Relaxed crystal structures

CuCoAuSe3 (P4/nmm), relaxed in r2SCAN+rVV10:
{"group": "P4/nmm", "origin": 2, "cell": {"a": 3.698, "c": 18.385}, "sites": [["Cu", "2a", 0.75, 0.25, 0], ["Co", "2b", 0.75, 0.25, 0.5], ["Au", "2c", 0.25, 0.25, 0.2349], ["Se", "2c", 0.25, 0.25, 0.0828], ["Se", "2c", 0.25, 0.25, 0.5774], ["Se", "2c", 0.25, 0.25, 0.7467]]}

CuCoAuSe3 (P3m1), relaxed in r2SCAN+rVV10:
{"group": "P3m1", "cell": {"a": 3.54, "c": 10.719}, "sites": [["Se", "1a", 0, 0, 0], ["Co", "1b", "1/3", "2/3", 0.1161], ["Se", "1c", "2/3", "1/3", 0.2275], ["Au", "1c", "2/3", "1/3", 0.4529], ["Se", "1c", "2/3", "1/3", 0.6785], ["Cu", "1a", 0, 0, 0.7816]]}

CuCoAuSe3 (C2/m), relaxed in r2SCAN+rVV10:
{"group": "C2/m", "cell": {"a": 6.104, "b": 10.733, "c": 7.943, "beta": 112.62}, "sites": [["Co", "4g", 0, 0.3407, 0], ["Au", "4h", 0, 0.2189, 0.5], ["Cu", "4i", 0.1115, 0, 0.1942], ["Se", "4i", 0.487, 0, 0.1979], ["Se", "8j", 0.9117, 0.1842, 0.1786]]}

CuCoAuSe3 (P-3m1), relaxed in r2SCAN+rVV10:
{"group": "P-3m1", "cell": {"a": 3.544, "c": 21.408}, "sites": [["Au", "1a", 0, 0, 0], ["Se", "2c", 0, 0, 0.113], ["Co", "2d", "1/3", "2/3", 0.1687], ["Se", "2d", "2/3", "1/3", 0.2266], ["Cu", "2d", "2/3", "1/3", 0.3359], ["Se", "2c", 0, 0, 0.3873], ["Au", "1b", 0, 0, 0.5]]}

CoAuSe2 (R-3m), no spin, relaxed in r2SCAN+rVV10:
{"group": "R-3m", "cell": {"a": 3.512, "c": 21.787}, "sites": [["Au", "3a", 0, 0, 0], ["Co", "3b", 0, 0, 0.5], ["Se", "6c", 0, 0, 0.1113]]}

CuCoAuSe3 (Pca21), relaxed in r2SCAN+rVV10:
{"group": "Pca2_1", "cell": {"a": 5.805, "b": 37.056, "c": 5.823}, "sites": [["Co", "4a", 0.0001, 0.0396, 0.5017], ["Se", "4a", 0.38, 0.0208, 0.3814], ["Se", "4a", 0.6208, 0.0587, 0.6221], ["Co", "4a", 0.0005, 0.1193, 0], ["Se", "4a", 0.1203, 0.1003, 0.6211], ["Se", "4a", 0.6185, 0.1383, 0.8807], ["Co", "4a", -0.0005, 0.1988, 0.5015], ["Se", "4a", 0.3781, 0.1807, 0.3803], ["Se", "4a", 0.6265, 0.2164, 0.6271], ["Cu", "4a", -0.0192, 0.2794, -0.0104], ["Se", "4a", 0.1154, 0.2628, 0.6004], ["Se", "4a", 0.6025, 0.3027, 0.8711], ["Se", "4a", 0.4932, 0.3634, 0.3629], ["Cu", "4a", 0.7479, 0.3962, 0.6156], ["Cu", "4a", 0.2481, 0.3974, 0.1153], ["Au", "4a", 0.9994, 0.4451, -0.1345], ["Au", "4a", 0.5015, 0.444, -0.1336], ["Au", "4a", 0.2499, 0.4999, 0.1158]]}

CuCoAuSe3 (P2/m), relaxed in r2SCAN+rVV10:
{"group": "P2/m", "cell": {"a": 6.137, "b": 3.609, "c": 11.295, "beta": 93.69}, "sites": [["Cu", "2m", 0.0475, 0, 0.2292], ["Co", "1a", 0, 0, 0], ["Co", "1e", 0.5, 0.5, 0], ["Au", "1c", 0, 0, 0.5], ["Au", "1h", 0.5, 0.5, 0.5], ["Se", "2m", 0.3568, 0, 0.108], ["Se", "2n", 0.1603, 0.5, 0.8876], ["Se", "2n", 0.1694, 0.5, 0.3729]]}

CuCoAuSe3 (Pm), relaxed in r2SCAN+rVV10:
{"group": "Pm", "cell": {"a": 5.896, "b": 3.657, "c": 48.085, "beta": 91.7}, "sites": [["Se", "1b", 0.117, 0.5, 0.9651], ["Cu", "1a", -0.0128, 0, 0.0093], ["Se", "1a", 0.6211, 0, 0.9864], ["Se", "1a", 0.37, 0, 0.0248], ["Cu", "1b", 0.4909, 0.5, 0.058], ["Se", "1b", 0.8772, 0.5, 0.04], ["Se", "1b", 0.1103, 0.5, 0.0813], ["Co", "1a", -0.003, 0, 0.1113], ["Se", "1a", 0.623, 0, 0.0914], ["Se", "1a", 0.3791, 0, 0.1314], ["Co", "1b", 0.5102, 0.5, 0.1614], ["Se", "1b", 0.8813, 0.5, 0.1406], ["Se", "1b", 0.1412, 0.5, 0.1819], ["Co", "1a", 0.0225, 0, 0.2115], ["Se", "1a", 0.6433, 0, 0.1907], ["Se", "1a", 0.402, 0, 0.2321], ["Co", "1b", 0.5346, 0.5, 0.2615], ["Se", "1b", 0.9043, 0.5, 0.2408], ["Se", "1b", 0.1652, 0.5, 0.2822], ["Co", "1a", 0.0471, 0, 0.3117], ["Se", "1a", 0.6674, 0, 0.291], ["Se", "1a", 0.4267, 0, 0.3323], ["Co", "1b", 0.5594, 0.5, 0.3618], ["Se", "1b", 0.9288, 0.5, 0.3411], ["Se", "1b", 0.1897, 0.5, 0.3825], ["Co", "1a", 0.0713, 0, 0.4119], ["Se", "1a", 0.6918, 0, 0.3912], ["Se", "1a", 0.4509, 0, 0.4326], ["Co", "1b", 0.5834, 0.5, 0.462], ["Se", "1b", 0.953, 0.5, 0.4413], ["Se", "1b", 0.2142, 0.5, 0.4827], ["Co", "1a", 0.0953, 0, 0.512], ["Se", "1a", 0.7164, 0, 0.4915], ["Se", "1a", 0.4765, 0, 0.5328], ["Co", "1b", 0.6063, 0.5, 0.5621], ["Se", "1b", -0.0212, 0.5, 0.542], ["Se", "1b", 0.2423, 0.5, 0.582], ["Cu", "1a", 0.1266, 0, 0.6154], ["Se", "1a", 0.7344, 0, 0.5922], ["Se", "1a", 0.5213, 0, 0.6336], ["Cu", "1b", 0.647, 0.5, 0.6645], ["Se", "1b", 0.0214, 0.5, 0.6484], ["Se", "1b", 0.2904, 0.5, 0.687], ["Se", "1a", 0.8061, 0, 0.7071], ["Cu", "1b", 0.598, 0.5, 0.7299], ["Cu", "1b", 0.0962, 0.5, 0.73], ["Au", "1a", 0.3664, 0, 0.7554], ["Au", "1a", 0.8478, 0, 0.7612], ["Cu", "1b", 0.6074, 0.5, 0.7893], ["Au", "1b", 0.1361, 0.5, 0.7884], ["Au", "1a", 0.3881, 0, 0.8203], ["Au", "1a", 0.8716, 0, 0.819], ["Au", "1b", 0.6314, 0.5, 0.8526], ["Au", "1b", 0.1463, 0.5, 0.8533], ["Cu", "1a", 0.4118, 0, 0.8837], ["Au", "1a", 0.8853, 0, 0.8839], ["Au", "1b", 0.6472, 0.5, 0.9171], ["Au", "1b", 0.1758, 0.5, 0.9113], ["Cu", "1a", 0.4031, 0, 0.9436], ["Cu", "1a", 0.9026, 0, 0.9421]]}

CuCoAuSe3 (P21/c), relaxed in r2SCAN+rVV10:
{"group": "P2_1/c", "cell": {"a": 36.59, "b": 5.818, "c": 5.982, "beta": 92.84}, "sites": [["Co", "4e", 0.0401, 0, 0.8321], ["Se", "4e", 0.0569, 0.3735, 0.9685], ["Se", "4e", 0.0236, 0.6261, 0.696], ["Co", "4e", 0.1205, -0.0006, 0.4967], ["Se", "4e", 0.1371, 0.375, 0.6338], ["Se", "4e", 0.1039, 0.6258, 0.3609], ["Co", "4e", 0.2008, -0.0004, 0.1631], ["Se", "4e", 0.216, 0.3699, 0.2974], ["Se", "4e", 0.1845, 0.6263, 0.0268], ["Cu", "4e", 0.2825, 0.018, 0.819], ["Se", "4e", 0.3035, 0.3944, 0.9496], ["Se", "4e", 0.2671, 0.6211, 0.6986], ["Se", "4e", 0.3653, 0.9919, 0.9593], ["Cu", "4e", 0.3974, 0.2506, 0.2182], ["Cu", "4e", 0.399, 0.7495, 0.2188], ["Au", "4e", 0.4467, 0.0007, 0.9836], ["Au", "4e", 0.4437, 0.4977, 0.9822], ["Au", "4e", 0.5001, 0.2499, 0.2499]]}

CuCoAuSe3 (P21/c), relaxed in r2SCAN+rVV10:
{"group": "P2_1/c", "cell": {"a": 36.118, "b": 5.843, "c": 5.942, "beta": 93.73}, "sites": [["Co", "4e", 0.0409, -0.0005, 0.8368], ["Se", "4e", 0.0578, 0.3747, 0.9751], ["Se", "4e", 0.0238, 0.6261, 0.6991], ["Co", "4e", 0.1223, 0.0023, 0.5118], ["Se", "4e", 0.1385, 0.3721, 0.6469], ["Se", "4e", 0.1058, 0.6266, 0.3741], ["Cu", "4e", 0.2081, -0.0025, 0.1872], ["Se", "4e", 0.2269, 0.3834, 0.3173], ["Se", "4e", 0.1889, 0.6143, 0.0579], ["Co", "4e", 0.2917, 0.0084, 0.8562], ["Se", "4e", 0.3082, 0.3811, 0.9936], ["Se", "4e", 0.2774, 0.6354, 0.7218], ["Se", "4e", 0.361, 0.9781, 0.9482], ["Cu", "4e", 0.3941, 0.2532, 0.2076], ["Cu", "4e", 0.3978, 0.7477, 0.2107], ["Au", "4e", 0.4458, 0.0023, 0.9786], ["Au", "4e", 0.4422, 0.4946, 0.9752], ["Au", "4e", 0.5004, 0.2502, 0.2499]]}

CuCoAuSe3 (R3m), relaxed in r2SCAN+rVV10:
{"group": "R3m", "cell": {"a": 3.54, "c": 32.128}, "sites": [["Se", "3a", 0, 0, 0], ["Co", "3a", 0, 0, 0.7055], ["Se", "3a", 0, 0, 0.4093], ["Au", "3a", 0, 0, 0.4844], ["Se", "3a", 0, 0, 0.5597], ["Cu", "3a", 0, 0, 0.9275]]}

CuCoAuSe3 (P21/c), no spin, relaxed in r2SCAN+rVV10:
{"group": "P2_1/c", "cell": {"a": 36.284, "b": 5.784, "c": 5.969, "beta": 92.7}, "sites": [["Co", "4e", 0.0402, 0.0006, 0.8359], ["Se", "4e", 0.0577, 0.3688, 0.9799], ["Se", "4e", 0.0224, 0.6318, 0.6909], ["Co", "4e", 0.1204, 0.0008, 0.5068], ["Se", "4e", 0.1374, 0.3704, 0.6503], ["Se", "4e", 0.1027, 0.6314, 0.3644], ["Co", "4e", 0.2002, 0.0044, 0.1754], ["Se", "4e", 0.2164, 0.3677, 0.314], ["Se", "4e", 0.1836, 0.6279, 0.0357], ["Cu", "4e", 0.2844, 0.0163, 0.8373], ["Se", "4e", 0.3034, 0.4013, 0.963], ["Se", "4e", 0.2653, 0.6211, 0.7119], ["Se", "4e", 0.3628, 0.9894, 0.961], ["Cu", "4e", 0.3957, 0.2509, 0.2195], ["Cu", "4e", 0.3977, 0.7492, 0.2201], ["Au", "4e", 0.4459, 0.0008, 0.9844], ["Au", "4e", 0.4428, 0.497, 0.9826], ["Au", "4e", 0.5001, 0.2499, 0.25]]}

CuCoAuSe3 (P21/m), relaxed in r2SCAN+rVV10:
{"group": "P2_1/m", "cell": {"a": 7.486, "b": 3.525, "c": 17.038, "beta": 90.21}, "sites": [["Cu", "2e", 0.1487, 0.25, 0.0679], ["Cu", "2e", 0.6591, 0.25, 0.0906], ["Co", "2e", 0.4472, 0.25, 0.4132], ["Co", "2e", 0.6456, 0.25, 0.7608], ["Au", "2e", 0.0553, 0.25, 0.594], ["Au", "2e", 0.8606, 0.25, 0.2604], ["Se", "2e", 0.1339, 0.25, 0.9316], ["Se", "2e", 0.1601, 0.25, 0.2044], ["Se", "2e", 0.3617, 0.25, 0.5469], ["Se", "2e", 0.5407, 0.25, 0.2824], ["Se", "2e", 0.5525, 0.25, 0.8954], ["Se", "2e", 0.7399, 0.25, 0.6282]]}
